Relaxed structures from a DFT study of gaseous RuMeCl3; name: trichloro(methyl)ruthenium

They can include metastable forms and fragments. An ion may have rearranged or come apart. Learned potentials proposed many of the starting structures.

The neutral form of RuMeCl3 (1 C, 3 Cl, 3 H and 1 Ru atoms, singlet), relaxed in ωB97X-D3(BJ):
8
pbc="F F F"
Ru 0.093 -0.346 -0.825
C -0.111 0.415 0.99
H 0.825 0.251 1.532
H -0.941 -0.101 1.48
H -0.321 1.483 0.886
Cl 1.753 0.731 -1.721
Cl 0.504 -2.458 -0.523
Cl -1.804 0.024 -1.819

The cation of RuMeCl3 (1 C, 3 Cl, 3 H and 1 Ru atoms, charge +1, doublet), relaxed in ωB97X-D3(BJ):
8
pbc="F F F"
Ru 0.086 -0.364 -0.855
C -0.056 0.456 0.961
H 0.892 0.283 1.473
H -0.879 -0.101 1.42
H -0.297 1.513 0.828
Cl 1.674 0.712 -1.718
Cl 0.43 -2.413 -0.439
Cl -1.849 -0.087 -1.67

The anion of RuMeCl3 (1 C, 3 Cl, 3 H and 1 Ru atoms, charge -1, doublet), relaxed in ωB97X-D3(BJ):
8
pbc="F F F"
Ru -0.049 -0.487 -0.864
C -0.148 0.336 0.949
H 0.791 0.187 1.488
H -0.962 -0.18 1.481
H -0.382 1.401 0.873
Cl 1.61 0.604 -1.918
Cl 1.035 -2.428 -0.245
Cl -1.896 0.565 -1.765
